Relaxed structures: InAs/In0.375Al0.625P0.375Sb0.625 on InP(001)

Each layer is strained to the substrate's lattice, and an alloy is one quasirandom cell.

Bulk In0.375Al0.625P0.375Sb0.625, strained in its (001) plane (10 Al, 6 In, 6 P and 10 Sb atoms), relaxed in r2SCAN+rVV10:
32
Lattice="8.3226 0 0 0 8.3226 0 0 0 12.3519" pbc="T T T"
In 0.14 8.199 0.708
Al 3.996 0.006 0.835
Al 0.023 4.251 0.861
Al 4.163 4.155 0.97
P 2.083 4.112 2.184
P 6.255 4.141 2.175
P 2.163 0.04 2.289
Sb 6.163 0.041 2.307
Al 2.12 2.106 3.518
Al 6.227 2.306 3.672
In 2.183 6.204 3.706
In 6.077 6.057 3.868
Sb 0.06 2.183 5.133
Sb 4.117 2.217 5.277
P 4.069 6.073 5.425
Sb 0.021 6.215 5.377
In 4.15 8.189 6.817
In 8.308 0.118 6.928
Al 3.988 4.288 6.973
In 0.157 4.114 7.108
P 2.209 4.223 8.585
Sb 6.129 4.19 8.558
Sb 6.217 8.245 8.681
Sb 2.091 8.3 8.674
Al 2.149 2.286 9.95
Al 6.174 2.092 10.112
Al 1.985 6.056 10.124
Al 6.41 6.166 10.294
Sb 0.046 2.209 11.537
P 0.082 6.056 11.62
Sb 4.101 2.129 11.682
Sb 4.139 6.195 11.681

A superlattice of the two layers (15 Al, 24 As, 33 In, 10 P and 14 Sb atoms), relaxed in r2SCAN:
96
Lattice="8.3226 0 0 0 8.3226 0 0 0 37.453" pbc="T T T"
In 4.173 8.276 0.631
In 4.133 4.224 0.715
In 8.32 0.089 0.82
In 0.047 4.108 0.873
As 2.138 0.022 2.316
As 6.192 0.016 2.323
As 6.207 4.157 2.333
As 2.137 4.16 2.404
In 6.201 2.086 3.93
In 6.24 6.248 3.912
In 2.091 6.276 3.932
In 2.124 2.065 3.953
As 8.318 2.078 5.484
As 4.17 6.251 5.521
As 8.321 6.251 5.502
As 4.169 2.079 5.566
In 8.319 0.009 7.089
In 0 4.158 7.084
In 4.16 4.176 7.12
In 4.164 8.313 7.126
As 2.069 4.16 8.693
As 6.251 4.161 8.692
As 2.068 8.321 8.689
As 6.252 8.321 8.689
In 2.072 2.075 10.282
In 6.244 2.073 10.276
In 2.07 6.243 10.279
In 6.245 6.245 10.274
As 4.161 2.056 11.858
As 8.314 2.068 11.875
As 8.314 6.246 11.868
As 4.16 6.252 11.855
In 4.172 4.155 13.411
In 8.296 4.162 13.442
In 4.154 8.313 13.476
In 8.317 8.312 13.472
As 2.086 4.158 14.97
As 6.219 4.159 15.035
As 2.069 8.306 15.07
As 6.239 8.303 15.072
In 2.071 2.119 16.586
In 6.225 2.083 16.628
In 2.09 6.182 16.611
In 6.214 6.216 16.659
As 4.127 2.089 18.205
As 0.005 2.173 18.191
As 0.012 6.099 18.207
As 4.127 6.21 18.269
Al 4.036 0.015 19.535
Al 4.142 4.119 19.616
In 0.097 8.3 19.637
Al 0 4.128 19.677
P 2.11 4.072 20.925
P 6.194 4.089 20.924
P 2.227 0.058 21.048
Sb 6.095 0.044 21.148
Al 2.162 2.102 22.306
In 2.202 6.191 22.441
Al 6.172 2.308 22.486
In 6.059 6.012 22.628
Sb 0.057 2.183 23.884
Sb 4.101 2.219 24.119
Sb 0.026 6.209 24.115
P 4.062 6.062 24.207
In 4.149 8.171 25.619
In 8.307 0.112 25.688
Al 3.984 4.299 25.781
In 0.157 4.117 25.872
P 2.198 4.228 27.376
Sb 6.136 4.197 27.351
Sb 2.079 8.3 27.466
Sb 6.229 8.25 27.474
Al 2.15 2.293 28.746
Al 6.178 2.1 28.915
Al 1.986 6.056 28.921
Al 6.407 6.17 29.094
Sb 0.053 2.231 30.34
P 0.086 6.052 30.41
Sb 4.1 2.145 30.492
Sb 4.135 6.195 30.498
In 0.168 8.199 31.824
Al 3.985 0.017 32
Al 0.031 4.27 32.031
Al 4.17 4.163 32.163
Sb 6.198 0.055 33.402
P 2.08 4.136 33.387
P 6.277 4.169 33.369
P 2.144 0.049 33.457
Al 2.08 2.112 34.702
Al 6.294 2.28 34.808
In 2.194 6.233 34.93
In 6.117 6.131 35.034
Sb 4.158 2.136 36.332
Sb 0.052 2.127 36.387
Sb 0.024 6.236 36.622
P 4.128 6.214 36.595
